Relaxed structures: Fm-3m Au(100) on I-43d Bi4Ge3O12(110)

9 cells of Au(100) on 1 of Bi4Ge3O12(110), with [011] along [1-1-1]; the film is strained by +3.9% and −2.0% in the plane and −1.9% along its normal. The learned potential PET-MAD placed the film on the substrate, for up to three pairs of terminations. DFT then relaxed up to 6 Å on each side of the interface, with the rest of the substrate held and the rest of the film rigid, and the same atoms of each slab alone.

The interface (Au54Bi20Ge15O60), relaxed in r2SCAN+rVV10:
149
Lattice="9.0655 0 0 -3.0218 8.5471 0 0 0 43.2" pbc="T T F"
Bi 5.073 5.189 6.812
O -1.287 8.081 6.785
O -0.347 1.881 7.031
O 3.769 3.574 7.01
O 3.972 7.096 7.297
Bi 0.608 7.351 7.418
O 4.489 0.717 7.685
Ge -0.754 3.341 7.742
O 6.662 3.804 7.769
O 0.282 4.64 8.134
Ge 3.784 2.236 8.152
Bi 0.719 0.427 8.341
O 2.104 2.038 8.649
O 4.859 5.429 8.925
Ge 3.72 6.842 9.015
O 2.05 6.434 9.288
O -0.496 7.616 9.27
O 4.614 2.66 9.666
Bi 1.54 4.257 9.929
O -0.164 2.74 10.18
Bi 6.154 4.168 10.184
O 4.165 7.857 10.363
Ge -0.712 6.901 10.852
O 6.664 6.498 11.037
Bi 5.021 0.708 11.12
O 0.082 5.369 11.129
O 6.562 2.21 11.521
O 4.602 4.797 11.552
Ge -0.755 2.137 11.737
O -0.094 8.079 11.977
O -0.094 0.56 12.137
Bi 5.039 7.126 12.347
O 2.07 4.037 12.378
O 3.974 1.998 12.547
Ge 3.777 3.739 12.662
O 2.927 8.455 12.947
O -0.559 3.107 13.187
Bi 2.017 0.704 13.588
Bi 0.507 4.978 13.588
O -2.07 7.381 13.988
O 4.438 4.181 14.228
Ge 2.266 8.013 14.513
O 2.463 6.272 14.628
Bi 6.55 2.853 14.828
O 0.559 8.31 14.797
O -1.605 4.833 15.038
O 1.416 3.806 15.198
Ge -2.266 6.41 15.438
O 6.138 0.467 15.678
O 5.092 6.508 15.838
Bi 3.528 4.99 16.048
O 1.605 1.161 16.079
O 8.114 2.276 16.248
Ge 0.755 2.671 16.363
O 5.485 3.441 16.648
O -1.417 6.919 16.888
Bi 3.013 0 17.288
Bi 7.546 0 17.288
O 3.116 6.919 17.689
O 0.952 3.441 17.929
Ge 5.288 2.671 18.214
O 3.581 2.276 18.329
O 6.138 1.161 18.498
Bi -1.004 4.99 18.529
O 0.559 6.508 18.739
O 1.605 0.467 18.899
Ge 2.259 6.422 19.145
O 5.916 3.816 19.365
O 2.932 4.819 19.479
Bi 2.001 2.822 19.736
O 5.119 8.291 19.839
O -2.084 6.265 19.923
Ge -2.236 8.002 20.077
O 0.014 4.319 20.342
O 2.563 7.31 20.622
Bi 4.884 5.008 20.851
Bi 6.543 0.654 21.041
O 3.834 3.198 21.515
O -1.525 8.429 21.63
Ge -0.679 3.778 21.846
O -0.312 2.077 21.882
O 6.584 3.905 21.983
O 4.42 0.588 22.414
Bi 0.546 7.07 22.64
O 4.449 8.257 22.771
Ge 3.908 2.173 22.954
O -0.319 4.778 23.229
O 4.746 5.598 23.296
Bi 0.671 0.744 23.413
O 2.338 2.147 23.738
Ge 3.979 7.069 23.987
O 5.145 2.709 24.116
Bi 6.401 4.48 24.08
O 2.222 6.808 24.083
O -0.883 7.634 24.096
Au 2.003 2.031 26.225
Au -0.984 7.598 26.244
Au 4.96 7.692 26.157
Au 5.001 1.995 26.327
Au 8.086 1.97 26.305
Au 1.914 7.702 26.308
Au -0.841 4.753 26.434
Au 1.974 4.837 26.358
Au 4.796 4.903 26.535
Au 0.505 0.489 28.212
Au 3.478 0.563 28.267
Au 6.498 0.577 28.28
Au 6.515 3.421 28.302
Au 6.558 6.269 28.268
Au 0.54 3.328 28.369
Au 3.447 3.368 28.378
Au 0.48 6.29 28.379
Au 3.399 6.325 28.433
Au 8.027 1.965 30.331
Au -1.046 4.814 30.346
Au 5.015 4.862 30.342
Au 5.018 7.706 30.328
Au 1.985 1.944 30.37
Au 5.008 2.009 30.361
Au 1.96 4.825 30.402
Au -1.052 7.677 30.37
Au 1.952 7.728 30.392
Au 0.465 0.565 32.382
Au 3.487 0.565 32.382
Au 6.508 0.565 32.382
Au 0.465 3.414 32.382
Au 3.487 3.414 32.382
Au 6.509 3.414 32.382
Au 0.465 6.263 32.382
Au 3.487 6.263 32.382
Au 6.508 6.263 32.382
Au 1.971 1.985 34.415
Au 4.993 1.985 34.415
Au 8.015 1.985 34.415
Au -1.05 4.834 34.415
Au 1.971 4.834 34.415
Au 4.993 4.834 34.415
Au -1.05 7.683 34.415
Au 1.971 7.683 34.415
Au 4.993 7.683 34.415
Au 0.462 0.562 36.415
Au 3.484 0.562 36.415
Au 6.505 0.562 36.415
Au 0.462 3.411 36.415
Au 3.484 3.411 36.415
Au 6.505 3.411 36.415
Au 0.462 6.26 36.415
Au 3.484 6.26 36.415
Au 6.506 6.26 36.415

The strained slab of Fm-3m Au(100) alone (Au54), relaxed in r2SCAN+rVV10:
54
Lattice="9.0655 0 0 -3.0218 8.5471 0 0 0 24" pbc="T T F"
Au 1.983 1.99 7.003
Au 4.998 1.99 7.002
Au 8.027 1.99 7.002
Au -1.041 4.839 7.003
Au 1.981 4.839 7.003
Au 5.003 4.839 7.002
Au -1.037 7.688 7.003
Au 1.98 7.688 7.002
Au 5.002 7.689 7.002
Au 0.469 0.565 8.975
Au 3.491 0.565 8.979
Au 6.512 0.566 8.974
Au 0.468 3.414 8.976
Au 3.491 3.415 8.977
Au 6.512 3.414 8.973
Au 0.469 6.263 8.977
Au 3.491 6.264 8.975
Au 6.512 6.264 8.974
Au 1.976 1.991 10.998
Au 5 1.991 10.998
Au 8.02 1.991 10.997
Au -1.046 4.84 10.997
Au 1.977 4.84 10.998
Au 5 4.84 10.997
Au -1.045 7.689 10.997
Au 1.979 7.689 10.998
Au 4.999 7.689 10.997
Au 0.464 0.566 13.013
Au 3.486 0.566 13.013
Au 6.508 0.566 13.013
Au 0.464 3.415 13.013
Au 3.486 3.415 13.013
Au 6.508 3.415 13.013
Au 0.464 6.264 13.013
Au 3.486 6.264 13.013
Au 6.508 6.264 13.013
Au 1.971 1.986 15.046
Au 4.993 1.986 15.046
Au 8.015 1.986 15.046
Au -1.051 4.835 15.046
Au 1.971 4.835 15.046
Au 4.993 4.835 15.046
Au -1.051 7.684 15.046
Au 1.971 7.684 15.046
Au 4.993 7.684 15.046
Au 0.461 0.563 17.046
Au 3.483 0.563 17.046
Au 6.505 0.563 17.046
Au 0.461 3.412 17.046
Au 3.483 3.412 17.046
Au 6.505 3.412 17.046
Au 0.461 6.261 17.046
Au 3.483 6.261 17.046
Au 6.505 6.261 17.046

The interface (Au54Bi20Ge15O60), relaxed in r2SCAN+rVV10:
149
Lattice="9.0655 0 0 -3.0218 8.5471 0 0 0 44.8" pbc="T T F"
O -0.522 5.05 7.149
Bi 6.123 1.476 7.689
O 4.325 2.734 7.662
O -0.042 2.118 8.035
Ge -0.662 3.753 8.258
Bi 0.481 6.662 8.58
O 6.802 3.193 8.828
O 4.332 8.471 8.966
O 4.68 0.608 9.084
Ge 3.792 2.171 9.21
O 2.119 2.22 9.63
O 0.114 4.721 9.585
Bi 0.384 0.941 9.745
O 5.021 5.793 9.69
O 2.286 6.306 9.751
Ge 3.891 7.072 9.955
O -0.602 7.506 10.243
O 4.424 2.897 10.686
Bi 5.996 4.375 10.915
Bi 1.683 4.272 11.07
O 0.12 2.567 11.326
O 3.914 7.711 11.607
Ge -0.724 6.911 11.906
O 6.667 6.494 12.14
Bi 5.073 0.734 12.199
O 0.231 5.469 12.227
O 6.624 2.236 12.395
O 4.579 4.805 12.597
Ge -0.755 2.137 12.813
O -0.094 8.079 13.053
O -0.094 0.56 13.213
Bi 5.039 7.126 13.423
O 2.07 4.037 13.454
O 3.974 1.998 13.623
Ge 3.777 3.739 13.738
O 2.927 8.455 14.023
O -0.559 3.107 14.263
Bi 2.017 0.704 14.663
Bi 0.507 4.978 14.663
O -2.07 7.381 15.064
O 4.438 4.181 15.304
Ge 2.266 8.013 15.589
O 2.463 6.272 15.704
Bi 6.55 2.853 15.904
O 0.559 8.31 15.873
O -1.605 4.833 16.114
O 1.416 3.806 16.273
Ge -2.266 6.41 16.514
O 6.138 0.467 16.754
O 5.092 6.508 16.914
Bi 3.528 4.99 17.124
O 1.605 1.161 17.154
O 8.114 2.276 17.324
Ge 0.755 2.671 17.439
O 5.485 3.441 17.724
O -1.417 6.919 17.964
Bi 3.013 0 18.364
Bi 7.546 0 18.364
O 3.116 6.919 18.765
O 0.952 3.441 19.005
Ge 5.288 2.671 19.29
O 3.581 2.276 19.405
O 6.138 1.161 19.574
Bi -1.004 4.99 19.605
O 0.559 6.508 19.815
O 1.605 0.467 19.974
Ge 2.268 6.388 20.188
O 5.933 3.836 20.435
O 2.923 4.84 20.635
Bi 2.031 2.865 20.837
O 5.093 8.386 20.84
O -2.125 6.274 20.976
Ge -2.284 8.009 21.132
O -0.097 4.182 21.39
O 2.408 7.407 21.628
Bi 6.602 0.797 22.08
Bi 5.121 4.888 22.134
O 4.049 2.994 22.378
O -1.657 8.354 22.743
Ge -0.701 3.863 23.028
Bi 0.655 7.065 23.037
O -0.57 2.084 23.134
O 6.664 4.076 23.256
O 4.495 0.525 23.536
O 4.519 8.067 23.562
Ge 3.833 2.09 23.901
O 0.305 4.864 24.017
O 2.075 2.144 24.117
Bi 0.473 0.776 24.447
O 2.05 6.719 24.536
Ge 3.607 7.458 24.958
O 4.395 3.055 25.221
Bi 2.508 4.485 25.259
O 4.346 5.919 25.378
O 6.485 0.207 26.083
Au 5.076 2.872 27.429
Au 4.688 0.012 27.496
Au 1.916 0.098 27.508
Au 7.966 3.019 27.523
Au -1.085 5.833 27.513
Au 5.179 5.79 27.494
Au 8.216 0.199 27.55
Au 1.747 2.912 27.602
Au 1.715 5.729 27.665
Au 3.435 7.215 29.418
Au 6.391 1.476 29.47
Au 3.438 1.577 29.491
Au 6.388 4.33 29.52
Au 3.478 4.385 29.452
Au 0.371 1.514 29.629
Au 0.358 7.245 29.608
Au 6.407 7.2 29.58
Au 0.283 4.364 29.679
Au 1.883 0.109 31.589
Au 4.913 0.085 31.554
Au 7.87 0.09 31.56
Au 1.915 2.947 31.555
Au 4.889 2.935 31.573
Au 7.856 2.926 31.599
Au -1.197 5.809 31.595
Au 1.914 5.789 31.551
Au 4.867 5.79 31.572
Au 0.347 1.517 33.593
Au 3.369 1.517 33.593
Au 6.391 1.517 33.593
Au 0.348 4.366 33.593
Au 3.369 4.366 33.593
Au 6.391 4.366 33.593
Au 0.348 7.215 33.593
Au 3.369 7.215 33.593
Au 6.391 7.215 33.593
Au 1.854 0.088 35.626
Au 4.876 0.088 35.626
Au 7.898 0.088 35.626
Au 1.854 2.937 35.626
Au 4.876 2.937 35.626
Au 7.898 2.937 35.626
Au -1.168 5.786 35.626
Au 1.854 5.786 35.626
Au 4.876 5.786 35.626
Au 0.344 1.514 37.626
Au 3.366 1.514 37.626
Au 6.388 1.514 37.626
Au 0.344 4.363 37.626
Au 3.366 4.363 37.626
Au 6.388 4.363 37.626
Au 0.344 7.212 37.626
Au 3.366 7.212 37.626
Au 6.388 7.212 37.626
